Relaxed crystal structures

Co9S8 (Fm-3m), relaxed in PBE:
{"group": "Fm-3m", "cell": {"a": 9.79}, "sites": [["Co", "4a", 0, 0, 0], ["Co", "32f", 0.3735, 0.3735, 0.3735], ["S", "8c", 0.25, 0.25, 0.25], ["S", "24e", 0.2386, 0, 0]]}

CoAsS (Pmn21), relaxed in PBE:
{"group": "Pmn2_1", "cell": {"a": 3.492, "b": 4.599, "c": 5.57}, "sites": [["Co", "2a", 0, 0.7363, 0], ["As", "2a", 0, 0.9608, 0.3747], ["S", "2a", 0, 0.5485, 0.6276]]}

CoAsS (P21/c), relaxed in PBE:
{"group": "P2_1/c", "cell": {"a": 5.763, "b": 5.579, "c": 5.753, "beta": 104.74}, "sites": [["Co", "4e", 0.2395, -0.0061, 0.2428], ["As", "4e", 0.3558, 0.374, 0.1441], ["S", "4e", 0.147, 0.6263, 0.3509]]}

Co2Ge3S3 (R-3), relaxed in PBE:
{"group": "R-3", "cell": {"a": 11.485, "c": 6.947}, "sites": [["Co", "3b", 0, 0, 0.5], ["Co", "9d", 0.5, 0, 0.5], ["Ge", "18f", 0.1577, 0.9851, 0.3237], ["S", "18f", 0.0636, 0.7852, 0.1233]]}

HgCo2S4 (Fd-3m), relaxed in PBE:
{"group": "Fd-3m", "origin": 2, "cell": {"a": 9.907}, "sites": [["Hg", "8a", 0.125, 0.125, 0.125], ["Co", "16d", 0.5, 0.5, 0.5], ["S", "32e", 0.2715, 0.2715, 0.2715]]}

LiCoS2 (P-3m1), relaxed in PBE:
{"group": "P-3m1", "cell": {"a": 3.411, "c": 5.671}, "sites": [["Co", "1a", 0, 0, 0], ["Li", "1b", 0, 0, 0.5], ["S", "2d", "1/3", "2/3", 0.2028]]}

TlCoS2 (R-3m), relaxed in PBE:
{"group": "R-3m", "cell": {"a": 3.438, "c": 22.467}, "sites": [["Tl", "3a", 0, 0, 0], ["Co", "3b", 0, 0, 0.5], ["S", "6c", 0, 0, 0.2162]]}

CoAuS2 (R-3m), relaxed in PBE:
{"group": "R-3m", "cell": {"a": 3.382, "c": 20.733}, "sites": [["Au", "3a", 0, 0, 0], ["Co", "3b", 0, 0, 0.5], ["S", "6c", 0, 0, 0.1125]]}
